Relaxed surfaces of MgAgSb (I-4c2)

Miller indices refer to the conventional cell with roughly a = 9.2 Å, c = 12.7 Å. A slab's termination, or an adsorbate's site, needn't be the most stable one. Unless it was free, the lattice is the bulk crystal's, which may come from another functional.

A (001) slab (16 Ag, 16 Mg and 16 Sb atoms), relaxed in r2SCAN:
48
Lattice="9.2291 0 0 0 9.2291 0 0 0 27.0317" pbc="T T F"
Ag 0 0 7.873
Sb 6.709 0.422 8.544
Sb 2.52 8.807 8.544
Sb 2.304 4.195 8.551
Sb 6.925 5.034 8.551
Mg 4.265 1.999 8.836
Mg 4.964 7.23 8.836
Mg 8.918 2.904 8.968
Mg 0.311 6.325 8.968
Ag 1.963 1.904 10.346
Ag 7.266 7.325 10.346
Ag 6.589 2.645 10.387
Ag 4.615 4.615 10.401
Ag 2.64 6.584 10.387
Ag 0 0 10.698
Mg 2.02 4.273 11.946
Mg 7.209 4.956 11.946
Mg 6.619 0.319 12.068
Sb 4.316 2.132 12.062
Sb 8.935 2.479 12.122
Sb 0.294 6.75 12.122
Sb 4.913 7.097 12.062
Mg 2.61 8.91 12.068
Ag 4.615 4.615 13.411
Ag 0 0 13.621
Sb 7.094 4.321 14.91
Sb 2.135 4.909 14.91
Sb 2.483 0.298 14.97
Mg 4.933 2.004 14.964
Mg 4.296 7.225 14.964
Sb 6.746 8.931 14.97
Mg 0.341 2.595 15.086
Mg 8.888 6.634 15.086
Ag 4.615 4.615 16.333
Ag 0 0 16.631
Ag 7.26 1.974 16.645
Ag 1.969 7.255 16.645
Ag 2.711 2.651 16.686
Ag 6.518 6.578 16.686
Mg 7.518 4.304 18.064
Mg 1.711 4.925 18.064
Mg 2.615 0.35 18.196
Mg 6.614 8.879 18.196
Sb 5.037 2.094 18.488
Sb 0.42 2.31 18.481
Sb 8.809 6.919 18.481
Sb 4.192 7.135 18.488
Ag 4.615 4.615 19.159

A (001) slab with H2O added as an adsorbate (16 Ag, 2 H, 16 Mg, 1 O and 16 Sb atoms), relaxed in r2SCAN with the first 25 atoms held:
51
Lattice="9.2291 0 0 0 9.2291 0 0 0 27.0317" pbc="T T F"
Ag 0 0 6.623
Sb 6.709 0.422 7.294
Sb 2.304 4.195 7.301
Sb 6.925 5.034 7.301
Sb 2.52 8.807 7.294
Mg 4.265 1.999 7.586
Mg 4.964 7.23 7.586
Mg 8.918 2.904 7.718
Mg 0.311 6.325 7.718
Ag 1.963 1.904 9.096
Ag 6.589 2.645 9.137
Ag 2.64 6.584 9.137
Ag 7.266 7.325 9.096
Ag 4.615 4.615 9.151
Ag 0 0 9.448
Mg 2.02 4.273 10.696
Mg 7.209 4.956 10.696
Mg 6.619 0.319 10.818
Sb 4.316 2.132 10.812
Sb 4.913 7.097 10.812
Mg 2.61 8.91 10.818
Sb 8.935 2.479 10.872
Sb 0.294 6.75 10.872
Ag 4.615 4.615 12.161
Ag 0 0 12.371
Sb 7.107 4.298 13.627
Sb 2.478 0.32 13.713
Mg 4.918 1.978 13.703
Sb 2.147 4.906 13.667
Mg 4.263 7.226 13.699
Sb 6.757 8.915 13.706
Mg 0.362 2.611 13.829
Mg 8.892 6.644 13.814
Ag 4.623 4.561 15.067
Ag 0.038 0.074 15.411
Ag 7.24 1.975 15.36
Ag 6.503 6.556 15.354
Ag 1.951 7.305 15.381
Ag 2.732 2.589 15.517
Mg 1.704 4.957 16.743
Mg 7.458 4.325 16.786
Mg 6.593 8.854 16.879
Sb 4.199 7.044 17.125
Mg 2.635 0.312 17.188
Sb 0.356 2.427 17.195
Sb 8.773 6.936 17.185
Sb 5.064 2.038 17.264
Ag 4.588 4.55 17.891
H 1.331 8.23 18.992
O 1.801 9.083 19.011
H 1.098 0.522 19.119

A (001) slab with NH3 added as an adsorbate (16 Ag, 3 H, 16 Mg, 1 N and 16 Sb atoms), relaxed in r2SCAN with the first 25 atoms held:
52
Lattice="9.2291 0 0 0 9.2291 0 0 0 27.0317" pbc="T T F"
Ag 0 0 6.623
Sb 6.709 0.422 7.294
Sb 2.304 4.195 7.301
Sb 6.925 5.034 7.301
Sb 2.52 8.807 7.294
Mg 4.265 1.999 7.586
Mg 4.964 7.23 7.586
Mg 8.918 2.904 7.718
Mg 0.311 6.325 7.718
Ag 1.963 1.904 9.096
Ag 6.589 2.645 9.137
Ag 2.64 6.584 9.137
Ag 7.266 7.325 9.096
Ag 4.615 4.615 9.151
Ag 0 0 9.448
Mg 2.02 4.273 10.696
Mg 7.209 4.956 10.696
Mg 6.619 0.319 10.818
Sb 4.316 2.132 10.812
Sb 4.913 7.097 10.812
Mg 2.61 8.91 10.818
Sb 8.935 2.479 10.872
Sb 0.294 6.75 10.872
Ag 4.615 4.615 12.161
Ag 0 0 12.371
Sb 7.11 4.288 13.622
Sb 2.474 0.317 13.72
Mg 4.918 1.97 13.693
Sb 2.15 4.905 13.668
Mg 4.264 7.225 13.7
Sb 6.755 8.908 13.705
Mg 0.364 2.609 13.844
Mg 8.892 6.637 13.811
Ag 4.632 4.556 15.058
Ag 0.027 0.059 15.421
Ag 7.231 1.967 15.363
Ag 6.517 6.544 15.356
Ag 1.947 7.301 15.388
Ag 2.742 2.588 15.523
Mg 1.688 4.944 16.731
Mg 7.463 4.315 16.783
Mg 6.588 8.842 16.872
Sb 4.202 7.035 17.109
Mg 2.567 0.324 17.194
Sb 0.354 2.406 17.197
Sb 8.774 6.929 17.201
Sb 5.059 2.018 17.283
Ag 4.59 4.54 17.873
H 1.245 8.448 19.18
N 2.042 9.086 19.21
H 1.742 0.681 19.722
H 2.779 8.626 19.737
